Relaxed structures: Pa-3 FeS2(100) on Pm-3m PbTiO3(100)

1 cell of FeS2(100) on 2 of PbTiO3(100), with [001] along [011]; the film is strained by +3.1% and +3.1% in the plane and −0.8% along its normal. The learned potential PET-MAD placed the film on the substrate, for up to three pairs of terminations. DFT then relaxed up to 6 Å on each side of the interface, with the rest of the substrate held and the rest of the film rigid, and the same atoms of each slab alone.

The interface (18 Fe, 30 O, 10 Pb, 36 S and 10 Ti atoms), relaxed in r2SCAN+rVV10:
104
Lattice="3.9296 3.9296 0 -3.9296 3.9296 0 0 0 56" pbc="T T F"
O 1.829 1.958 6.756
Pb -3.491 3.977 6.77
Pb 0.438 3.977 6.77
O 1.829 5.888 6.756
Ti -1.837 1.986 8.63
O -2.087 3.921 8.639
O 1.842 3.921 8.639
Ti -1.837 5.916 8.63
O -0.039 1.934 8.677
O -0.039 5.864 8.677
O 1.879 1.951 10.652
Pb -3.72 3.962 10.684
Pb 0.21 3.962 10.684
O 1.879 5.88 10.652
Ti -1.965 1.965 12.613
O 0 1.965 12.613
Ti 1.965 1.965 12.613
O -1.965 3.93 12.613
O 1.965 3.93 12.613
O 0 5.894 12.613
Pb 0 0 14.578
O -1.965 1.965 14.578
O 1.965 1.965 14.578
Pb 0 3.93 14.578
Ti -1.965 1.965 16.542
O 0 1.965 16.542
Ti 1.965 1.965 16.542
O -1.965 3.93 16.542
O 1.965 3.93 16.542
O 0 5.894 16.542
Pb 0 0 18.507
O -1.965 1.965 18.507
O 1.965 1.965 18.507
Pb 0 3.93 18.507
Ti 1.884 1.918 20.44
O 0.03 1.996 20.393
O 1.996 3.959 20.393
Ti 1.918 5.814 20.44
O -1.907 3.973 20.521
O 0.044 5.952 20.522
O -1.779 1.911 22.453
O 1.91 2.151 22.453
Pb -0.15 3.862 22.535
Pb -0.067 7.707 22.535
O -2.067 4.009 24.24
O 0.08 5.793 24.239
Ti 1.848 1.926 24.313
Ti 1.927 5.776 24.313
O 0.069 2.247 24.611
O 2.246 3.998 24.611
S -2.317 2.562 26.789
S -1.367 5.541 26.789
Fe -0.432 3.547 27.393
Fe -0.381 7.425 27.393
S 0.678 1.59 27.873
S 1.592 4.607 27.873
S -1.25 3.578 29.392
S -0.352 6.606 29.392
Fe 1.607 1.607 29.996
Fe 1.609 5.537 29.996
S -0.357 0.549 30.608
S 0.551 3.572 30.608
S -2.316 2.507 32.068
S -1.421 5.54 32.065
Fe -0.354 3.577 32.673
Fe -0.351 7.507 32.672
S 0.719 1.616 33.28
S 1.611 4.646 33.281
S -1.247 3.58 34.74
S -0.352 6.612 34.74
Fe 1.614 1.614 35.347
Fe 1.613 5.541 35.348
S -0.351 0.542 35.953
S 0.543 3.574 35.954
S -2.316 2.507 37.415
S -1.421 5.54 37.413
Fe -0.354 3.577 38.021
Fe -0.351 7.507 38.02
S 0.719 1.616 38.627
S 1.611 4.646 38.628
S -1.247 3.58 40.087
S -0.352 6.612 40.087
Fe 1.614 1.614 40.694
Fe 1.613 5.541 40.696
S -0.351 0.542 41.3
S 0.543 3.574 41.301
S -2.316 2.507 42.763
S -1.421 5.54 42.76
Fe -0.354 3.577 43.368
Fe -0.351 7.507 43.368
S 0.719 1.616 43.975
S 1.611 4.646 43.976
S -1.266 3.573 45.422
S -0.356 6.593 45.421
Fe 1.606 1.609 46.025
Fe 1.608 5.535 46.025
S -0.352 0.548 46.613
S 0.548 3.578 46.611
S -2.3 2.546 48.177
S -1.383 5.557 48.174
Fe -0.254 3.578 48.572
Fe 3.58 3.675 48.575
S 0.654 1.624 49.256
S 1.622 4.583 49.254

The strained slab of Pa-3 FeS2(100) alone (18 Fe and 36 S atoms), relaxed in r2SCAN+rVV10:
54
Lattice="3.9296 3.9296 0 -3.9296 3.9296 0 0 0 35.84" pbc="T T F"
S -2.279 2.628 6.647
S -1.3 5.581 6.647
Fe -0.418 3.612 7.321
Fe -0.316 7.442 7.321
S 0.723 1.635 7.74
S 1.635 4.652 7.74
S -1.227 3.611 9.296
S -0.318 6.633 9.296
Fe 1.641 1.643 9.892
Fe 1.643 5.57 9.892
S -0.324 0.581 10.509
S 0.58 3.604 10.508
S -2.291 2.534 11.967
S -1.395 5.566 11.965
Fe -0.328 3.603 12.573
Fe 3.604 3.604 12.572
S 0.744 1.642 13.18
S 1.636 4.673 13.18
S -1.221 3.607 14.639
S -0.327 6.638 14.639
Fe 1.639 1.64 15.247
Fe 1.639 5.567 15.248
S -0.325 0.569 15.853
S 0.569 3.601 15.854
S -2.291 2.534 17.315
S -1.395 5.566 17.312
Fe -0.328 3.603 17.92
Fe 3.604 3.604 17.92
S 0.744 1.642 18.527
S 1.636 4.673 18.528
S -1.221 3.607 19.987
S -0.327 6.638 19.987
Fe 1.639 1.64 20.594
Fe 1.639 5.567 20.596
S -0.325 0.569 21.2
S 0.569 3.601 21.201
S -2.291 2.534 22.662
S -1.395 5.566 22.66
Fe -0.328 3.603 23.268
Fe 3.604 3.604 23.267
S 0.744 1.642 23.875
S 1.636 4.673 23.875
S -1.241 3.6 25.321
S -0.331 6.619 25.321
Fe 1.631 1.635 25.925
Fe 1.633 5.561 25.924
S -0.327 0.574 26.512
S 0.574 3.604 26.51
S -2.275 2.573 28.076
S -1.358 5.583 28.074
Fe -0.228 3.604 28.472
Fe 3.605 3.701 28.475
S 0.679 1.65 29.156
S 1.647 4.609 29.154

The interface (18 Fe, 30 O, 10 Pb, 36 S and 10 Ti atoms), relaxed in r2SCAN+rVV10:
104
Lattice="3.9296 3.9296 0 -3.9296 3.9296 0 0 0 57.6" pbc="T T F"
O 0.057 2.022 7.247
O 0.057 5.951 7.247
O -1.902 3.98 7.251
O 2.028 3.98 7.251
Ti 1.885 1.895 7.391
Ti 1.885 5.824 7.391
Pb -0.122 3.829 9.083
Pb 3.807 3.829 9.083
O -1.912 2.011 9.216
O -1.912 5.941 9.216
Ti 1.895 1.903 11.236
O 0.043 2.012 11.214
O -1.908 3.965 11.216
O 2.021 3.965 11.216
Ti 1.895 5.833 11.236
O 0.042 5.941 11.214
Pb 0 0 13.157
O -1.965 1.965 13.157
O 1.965 1.965 13.157
Pb 0 3.93 13.157
Ti -1.965 1.965 15.121
O 0 1.965 15.121
Ti 1.965 1.965 15.121
O -1.965 3.93 15.121
O 1.965 3.93 15.121
O 0 5.894 15.121
Pb 0 0 17.086
O -1.965 1.965 17.086
O 1.965 1.965 17.086
Pb 0 3.93 17.086
Ti -1.965 1.965 19.051
O 0 1.965 19.051
Ti 1.965 1.965 19.051
O -1.965 3.93 19.051
O 1.965 3.93 19.051
O 0 5.894 19.051
Pb 0.091 0.093 20.962
O 1.91 1.937 21.027
Pb 0.089 4.031 20.97
O 1.934 5.835 21.027
O -2.352 3.893 22.929
O -0.037 5.508 22.942
Ti -1.881 2.058 23.034
Ti 2.047 2.056 23.03
O -0.028 2.215 23.101
O 2.214 3.905 23.096
Pb -3.639 4.078 24.895
Pb 0.134 4.253 24.921
O -1.859 5.615 24.897
O 1.688 6.011 24.905
S -2.715 4.423 27.922
S 0.21 5.423 27.915
Fe -1.844 2.461 28.547
Fe 2.182 2.365 28.55
S 0.205 3.494 28.976
S 3.212 4.414 28.974
S -1.747 5.489 30.533
S 1.278 6.392 30.531
Fe 0.21 0.496 31.129
Fe 0.214 4.421 31.129
S -0.849 2.457 31.743
S 2.176 3.363 31.744
S -2.824 4.419 33.2
S 0.21 5.316 33.202
Fe -1.757 2.456 33.808
Fe 2.175 2.457 33.807
S 0.208 3.526 34.415
S 3.245 4.425 34.414
S -1.756 5.491 35.874
S 1.28 6.389 35.874
Fe 0.21 0.493 36.481
Fe 0.21 4.42 36.483
S -0.86 2.454 37.089
S 2.176 3.351 37.087
S -2.824 4.419 38.547
S 0.21 5.316 38.55
Fe -1.757 2.456 39.155
Fe 2.175 2.457 39.155
S 0.208 3.526 39.763
S 3.245 4.425 39.762
S -1.756 5.491 41.222
S 1.28 6.389 41.222
Fe 0.21 0.493 41.829
Fe 0.21 4.42 41.83
S -0.86 2.454 42.436
S 2.176 3.351 42.435
S -2.824 4.419 43.895
S 0.21 5.316 43.897
Fe -1.757 2.456 44.503
Fe 2.175 2.457 44.502
S 0.208 3.526 45.11
S 3.245 4.425 45.11
S -1.76 5.472 46.556
S 1.26 6.382 46.556
Fe 0.202 0.488 47.16
Fe 0.205 4.414 47.159
S -0.855 2.457 47.745
S 2.174 3.357 47.747
S -2.787 4.436 49.309
S 0.226 5.355 49.311
Fe -1.657 2.457 49.707
Fe 2.177 2.554 49.71
S 0.218 3.462 50.389
S 3.18 4.433 50.391
